Relaxed structures: W(110) on CaO(001) (rock salt structure)

The metal film is strained to fit the substrate, and the learned potential PET-MAD placed it. DFT then relaxed the substrate's upper half and the film's two nearest planes, with the rest of the film rigid.

The substrate's slab alone (24 Ca and 24 O atoms), relaxed in r2SCAN+rVV10:
48
Lattice="3.3798 6.7596 0 -6.7596 6.7596 0 0 0 28.1022" pbc="T T F"
O 0 -0.001 5.522
Ca -1.69 1.689 5.5
O -3.38 3.379 5.522
O 0 3.379 5.522
Ca -5.07 5.069 5.5
Ca -1.69 5.069 5.5
Ca 1.69 5.069 5.5
O -3.38 6.759 5.522
O 0 6.759 5.522
Ca -5.07 8.449 5.5
Ca -1.69 8.449 5.5
O -3.38 10.139 5.522
Ca 0 0 7.859
O -1.69 1.69 7.859
Ca -3.38 3.38 7.859
Ca 0 3.38 7.859
O -5.07 5.07 7.859
O -1.69 5.07 7.859
O 1.69 5.07 7.859
Ca -3.38 6.76 7.859
Ca 0 6.76 7.859
O -5.07 8.45 7.859
O -1.69 8.45 7.859
Ca -3.38 10.139 7.859
O 0 0 10.268
Ca -1.69 1.69 10.257
O -3.38 3.38 10.268
O 0 3.38 10.268
Ca -5.07 5.07 10.257
Ca -1.69 5.07 10.257
Ca 1.69 5.07 10.257
O -3.38 6.759 10.268
O 0 6.759 10.268
Ca -5.07 8.449 10.257
Ca -1.69 8.449 10.257
O -3.38 10.139 10.268
Ca 0 0 12.62
O -1.69 1.69 12.596
Ca -3.38 3.38 12.62
Ca 0 3.38 12.62
O -5.07 5.069 12.596
O -1.69 5.069 12.596
O 1.69 5.069 12.596
Ca -3.38 6.759 12.62
Ca 0 6.759 12.62
O -5.07 8.449 12.596
O -1.69 8.449 12.596
Ca -3.38 10.139 12.62

The strained film alone (40 W atoms), relaxed in r2SCAN+rVV10:
40
Lattice="3.3798 6.7596 0 -6.7596 6.7596 0 0 0 28.1022" pbc="T T F"
W -0.834 2.854 14.887
W -3.2 4.206 14.887
W 1.87 4.206 14.887
W -0.496 5.558 14.887
W -2.862 6.91 14.887
W 2.208 6.91 14.887
W -5.228 8.261 14.887
W -0.158 8.261 14.887
W -2.524 9.613 14.887
W -2.186 12.317 14.887
W 0.183 0.827 17.072
W 0.521 3.531 17.072
W -1.845 4.883 17.072
W -4.211 6.235 17.072
W 0.859 6.235 17.072
W -1.507 7.587 17.072
W -3.873 8.938 17.072
W 1.197 8.938 17.072
W -1.169 10.29 17.072
W -3.535 11.642 17.072
W -0.83 2.855 19.343
W -3.196 4.207 19.343
W 1.873 4.207 19.343
W -0.492 5.559 19.343
W -2.858 6.911 19.343
W 2.211 6.911 19.343
W -5.224 8.263 19.343
W -0.154 8.263 19.343
W -2.52 9.615 19.343
W -2.182 12.319 19.343
W 0.184 0.827 21.579
W 0.522 3.531 21.579
W -1.844 4.883 21.579
W -4.21 6.235 21.579
W 0.86 6.235 21.579
W -1.506 7.587 21.579
W -3.872 8.939 21.579
W 1.198 8.939 21.579
W -1.168 10.291 21.579
W -3.534 11.643 21.579
